Relaxed point defects in CsLaMgTe3 (Cmcm)

Each is one defect in a periodic cell, named by the atoms that it adds and removes. Nearby atoms may have rearranged, and its site needn't be the most stable one. Unless it was free, the lattice is the bulk crystal's, which may come from another functional.

Li in place of one Mg atom (Cs16La16LiMg15Te48, charge -1), relaxed in r2SCAN:
96
Lattice="9.4135 0 -12.4194 -9.4135 0 -12.4194 0 16.9807 0" pbc="T T T"
Te 0 6.4 -24.129
Te 0 1.022 -21.736
Cs -2.301 4.244 -21.733
Cs 2.306 4.238 -21.734
Li 0.011 7.848 -21.731
Cs 0.001 12.554 -21.734
Mg -2.351 16.361 -21.734
Mg 2.351 16.361 -21.734
Te -2.351 14.884 -19.395
Te 2.352 14.884 -19.395
Te 0.003 6.402 -19.333
La -2.309 8.467 -18.691
La 2.313 8.467 -18.689
La 0.001 0.002 -18.63
Te -2.354 2.095 -17.861
Te 2.354 2.095 -17.861
Te -4.706 10.581 -17.874
Te 0 10.603 -17.87
Te 4.709 10.58 -17.874
Cs 0.001 4.392 -15.569
Mg -2.353 0.62 -15.524
Mg 2.353 0.62 -15.523
Cs -4.706 4.376 -15.525
Cs 4.707 4.377 -15.524
Te -7.055 7.487 -15.524
Te -2.355 7.491 -15.527
Te 2.357 7.489 -15.525
Te 7.057 7.487 -15.522
Mg -4.706 9.119 -15.526
Mg 0.002 9.116 -15.54
Mg 4.708 9.119 -15.525
Cs -7.052 12.792 -15.521
Cs -2.36 12.792 -15.529
Cs 2.361 12.792 -15.529
Cs 7.054 12.792 -15.52
Te -4.707 15.96 -15.527
Te 0 15.96 -15.521
Te 4.707 15.96 -15.526
Te -7.057 2.095 -13.188
Te -2.353 2.099 -13.186
Te 2.355 2.099 -13.186
Te 7.058 2.096 -13.188
Te -4.707 10.579 -13.178
Te 0.001 10.585 -13.183
Te 4.71 10.581 -13.179
La -4.708 0 -12.418
La 0 0 -12.419
La 4.708 0.001 -12.419
La -7.102 8.463 -12.358
La -2.364 8.488 -12.431
La 2.365 8.489 -12.43
La 7.103 8.466 -12.357
Te -4.691 6.383 -11.656
Te 0.001 6.386 -11.665
Te 4.693 6.386 -11.655
Te -7.062 14.884 -11.654
Te -2.354 14.881 -11.652
Te 2.355 14.882 -11.651
Te 7.06 14.884 -11.654
Te -4.711 1.023 -9.312
Te 0 1.017 -9.316
Te 4.714 1.027 -9.314
Cs -2.355 4.173 -9.315
Cs 2.359 4.173 -9.315
Mg -4.705 7.873 -9.314
Mg 0 7.851 -9.316
Mg 4.706 7.878 -9.314
Te -7.028 9.485 -9.315
Te -2.335 9.493 -9.314
Te 2.335 9.495 -9.314
Te 7.029 9.488 -9.314
Cs -4.717 12.585 -9.315
Cs -0.001 12.61 -9.315
Cs 4.716 12.587 -9.314
Mg -2.358 16.361 -9.314
Mg 2.361 16.364 -9.314
Te -4.691 6.383 -6.972
Te 0.002 6.383 -6.97
Te 4.694 6.386 -6.973
Te -2.353 14.882 -6.976
Te 2.354 14.882 -6.976
La -4.708 0.001 -6.209
La 0 0 -6.209
La 4.708 0.002 -6.212
La -2.362 8.486 -6.2
La 2.364 8.488 -6.199
Te -2.352 2.099 -5.443
Te 2.352 2.099 -5.443
Te 0 10.58 -5.445
Mg -2.353 0.62 -3.105
Mg 2.353 0.62 -3.105
Cs 0 4.392 -3.059
Mg 0.002 9.111 -3.091
Te 0 15.96 -3.103
Te 0.003 10.597 -0.763
La -0.001 0.002 0.001
